Relaxed point defects in RuB2 (Pmmn)

Each is one defect in a periodic cell, named by the atoms that it adds and removes. Nearby atoms may have rearranged, and its site needn't be the most stable one. Unless it was free, the lattice is the bulk crystal's, which may come from another functional.

Si in place of one Ru atom (B48Ru23Si), relaxed in r2SCAN:
72
Lattice="0 -9.2842 0 0 4.6421 8.0781 -8.6035 -4.6421 0" pbc="T T T"
Si -7.887 -12.766 0.584
Ru -7.887 -8.124 0.618
Ru -5.034 -8.124 0.607
Ru -2.161 -8.124 0.62
Ru -5.008 -3.482 0.62
Ru -2.135 -3.482 0.607
B -6.474 -11.349 1.481
B -6.45 -9.539 1.461
B -3.585 -9.535 1.463
B -6.45 -6.709 1.461
B -3.585 -6.712 1.463
B -0.696 -6.707 1.481
B -6.474 -4.898 1.481
B -3.585 -4.893 1.463
B -0.72 -4.896 1.461
B -3.585 -2.07 1.463
B -0.72 -2.067 1.461
B -0.696 -0.256 1.481
B -7.887 -11.869 2.47
B -7.887 -4.379 2.47
B -7.887 -9.03 2.582
B -5.017 -9.033 2.573
B -7.887 -7.218 2.582
B -5.017 -7.214 2.573
B -2.151 -7.215 2.57
B -5.019 -4.39 2.57
B -2.152 -4.391 2.573
B -5.019 -2.573 2.57
B -2.152 -2.572 2.573
B -2.151 0.252 2.57
Ru -6.445 -10.42 3.426
Ru -6.445 -5.827 3.426
Ru -3.585 -5.803 3.421
Ru -0.725 -5.778 3.426
Ru -3.585 -1.161 3.421
Ru -0.725 -1.185 3.426
Ru -7.887 -8.124 4.667
Ru -5.03 -8.124 4.661
Ru -7.887 -3.482 4.655
Ru -5.015 -3.482 4.661
Ru -2.14 -3.482 4.661
Ru -2.154 1.161 4.661
B -6.464 -9.531 5.525
B -6.464 -6.716 5.525
B -3.59 -6.711 5.502
B -6.466 -4.903 5.491
B -3.58 -4.894 5.502
B -0.706 -4.889 5.525
B -6.466 -2.06 5.491
B -3.58 -2.069 5.502
B -0.706 -2.074 5.525
B -3.59 -0.252 5.502
B -0.703 -0.261 5.491
B -0.703 2.582 5.491
B -5.02 -7.211 6.618
B -7.887 -4.387 6.598
B -5.018 -4.395 6.606
B -2.149 -4.394 6.618
B -7.887 -2.576 6.598
B -5.018 -2.568 6.606
B -2.149 -2.569 6.618
B -5.02 0.248 6.618
B -2.151 0.247 6.606
B -2.151 2.074 6.606
B -7.887 -9.003 6.682
B -7.887 -7.244 6.682
Ru -6.449 -5.794 7.478
Ru -3.585 -5.803 7.458
Ru -6.449 -1.169 7.478
Ru -3.585 -1.161 7.458
Ru -0.721 -1.152 7.478
Ru -0.721 3.473 7.478

Si in place of one B atom (B47Ru24Si), relaxed in r2SCAN:
72
Lattice="0 -9.2842 0 0 4.6421 8.0781 -8.6035 -4.6421 0" pbc="T T T"
Ru -7.883 -12.733 0.588
Ru -7.883 -8.12 0.628
Ru -5.003 -8.129 0.615
Ru -2.161 -8.113 0.613
Ru -5.002 -3.471 0.613
Ru -2.16 -3.487 0.615
B -6.324 -4.95 1.413
B -0.839 -0.308 1.413
B -6.434 -11.335 1.455
B -6.443 -9.523 1.463
B -3.589 -9.543 1.456
B -6.427 -6.736 1.459
B -3.574 -6.707 1.462
B -0.728 -6.693 1.455
B -3.574 -4.901 1.456
B -0.719 -4.881 1.463
B -3.589 -2.065 1.463
B -0.735 -2.094 1.459
B -7.883 -11.706 2.554
B -7.883 -9.025 2.583
B -5.01 -9.033 2.57
B -7.883 -7.222 2.581
B -4.971 -7.24 2.57
B -2.14 -7.219 2.576
Si -7.883 -4.418 2.644
B -4.991 -4.385 2.576
B -2.153 -4.391 2.57
B -5.023 -2.577 2.576
B -2.192 -2.598 2.57
B -2.172 0.257 2.576
Ru -6.44 -10.422 3.427
Ru -6.35 -5.887 3.445
Ru -3.551 -5.801 3.414
Ru -0.722 -5.78 3.427
Ru -3.612 -1.159 3.415
Ru -0.812 -1.244 3.445
Ru -7.883 -8.11 4.664
Ru -5.008 -8.136 4.66
Ru -5.023 -3.482 4.665
Ru -2.155 -3.493 4.66
Ru -7.883 -3.387 4.724
Ru -2.14 1.16 4.665
B -6.442 -9.524 5.509
B -6.435 -6.708 5.512
B -3.579 -6.71 5.495
B -6.446 -4.886 5.514
B -3.586 -4.903 5.504
B -0.721 -4.882 5.509
B -3.584 -2.067 5.495
B -0.728 -2.066 5.512
B -6.429 -2.045 5.519
B -3.577 -0.261 5.504
B -0.717 -0.243 5.514
B -0.734 2.597 5.519
B -7.883 -9.028 6.613
B -7.883 -7.201 6.605
B -5.007 -7.217 6.611
B -7.883 -4.37 6.615
B -5.013 -4.388 6.614
B -2.163 -4.386 6.614
B -5.008 -2.576 6.616
B -2.155 -2.575 6.611
B -4.999 0.257 6.614
B -2.149 0.254 6.614
B -2.155 2.066 6.616
B -7.883 -2.548 6.668
Ru -6.452 -5.8 7.458
Ru -3.586 -5.809 7.457
Ru -6.438 -1.151 7.455
Ru -3.577 -1.167 7.457
Ru -0.711 -1.157 7.458
Ru -0.725 3.492 7.456
